Relaxed crystal structures

Li3CuS2 (Ibam), relaxed in r2SCAN:
{"group": "Ibam", "cell": {"a": 5.635, "b": 11.255, "c": 5.582}, "sites": [["Cu", "4a", 0, 0, 0.25], ["Li", "4b", 0.5, 0, 0.25], ["Li", "8g", 0, 0.2469, 0.25], ["S", "8j", 0.2472, 0.1234, 0]]}

Li5SeS2 (C2/m), relaxed in r2SCAN:
{"group": "C2/m", "cell": {"a": 7.118, "b": 4.16, "c": 18.497, "beta": 98.34}, "sites": [["Se", "4i", 0.9489, 0, 0.0577], ["Li", "4i", 0.3047, 0, 0.0867], ["Li", "4i", 0.0594, 0, 0.1962], ["S", "4i", 0.4017, 0, 0.2332], ["Li", "4i", 0.7524, 0, 0.2777], ["Li", "4i", 0.4512, 0, 0.3674], ["S", "4i", 0.8006, 0, 0.4113], ["Li", "4i", 0.1501, 0, 0.4549]]}

Li5CuS3 (P3m1), relaxed in r2SCAN:
{"group": "P3m1", "cell": {"a": 3.983, "c": 9.744}, "sites": [["S", "1a", 0, 0, 0.002], ["S", "1b", "1/3", "2/3", 0.3277], ["S", "1c", "2/3", "1/3", 0.666], ["Cu", "1b", "1/3", "2/3", 0.0818], ["Li", "1a", 0, 0, 0.2452], ["Li", "1a", 0, 0, 0.7501], ["Li", "1b", "1/3", "2/3", 0.5821], ["Li", "1c", "2/3", "1/3", 0.9209], ["Li", "1c", "2/3", "1/3", 0.4121]]}

Li5SeS2 (P3m1), relaxed in r2SCAN:
{"group": "P3m1", "cell": {"a": 4.078, "c": 18.623}, "sites": [["Se", "1a", 0, 0, 0], ["Se", "1a", 0, 0, 0.131], ["Li", "1c", "2/3", "1/3", 0.0853], ["Li", "1c", "2/3", "1/3", 0.2455], ["S", "1b", "1/3", "2/3", 0.2942], ["Li", "1a", 0, 0, 0.3343], ["Li", "1b", "1/3", "2/3", 0.4234], ["S", "1a", 0, 0, 0.4709], ["Li", "1c", "2/3", "1/3", 0.5102], ["Li", "1a", 0, 0, 0.5994], ["S", "1c", "2/3", "1/3", 0.6468], ["Li", "1b", "1/3", "2/3", 0.686], ["Li", "1c", "2/3", "1/3", 0.7753], ["S", "1b", "1/3", "2/3", 0.823], ["Li", "1a", 0, 0, 0.8567], ["Li", "1b", "1/3", "2/3", 0.9575]]}

Li5SeS2 (C2/m), relaxed in r2SCAN:
{"group": "C2/m", "cell": {"a": 5.85, "b": 5.871, "c": 16.398, "beta": 99.65}, "sites": [["Se", "4i", 0.0678, 0, 0.0711], ["Li", "8j", 0.3469, 0.2574, 0.1506], ["S", "4i", 0.6285, 0, 0.2397], ["Li", "8j", 0.4179, 0.2497, 0.3263], ["S", "4i", 0.209, 0, 0.4131], ["Li", "4h", 0, 0.25, 0.5]]}

Li5CuS3 (Imm2), relaxed in r2SCAN:
{"group": "Imm2", "cell": {"a": 3.983, "b": 11.957, "c": 5.63}, "sites": [["Li", "2a", 0, 0, 0], ["Li", "4d", 0, 0.3329, 0.4983], ["Li", "4d", 0, 0.3367, 0.9971], ["Cu", "2a", 0, 0, 0.5003], ["S", "2b", 0, 0.5, 0.2426], ["S", "4d", 0, 0.1646, 0.2508]]}

Li5CuS3 (I-4m2), relaxed in r2SCAN:
{"group": "I-4m2", "cell": {"a": 3.987, "c": 16.846}, "sites": [["Cu", "2a", 0, 0, 0], ["Li", "2b", 0, 0, 0.5], ["Li", "4e", 0, 0, 0.1648], ["Li", "4e", 0, 0, 0.3343], ["S", "4f", 0, 0.5, 0.0807], ["S", "2d", 0, 0.5, 0.75]]}
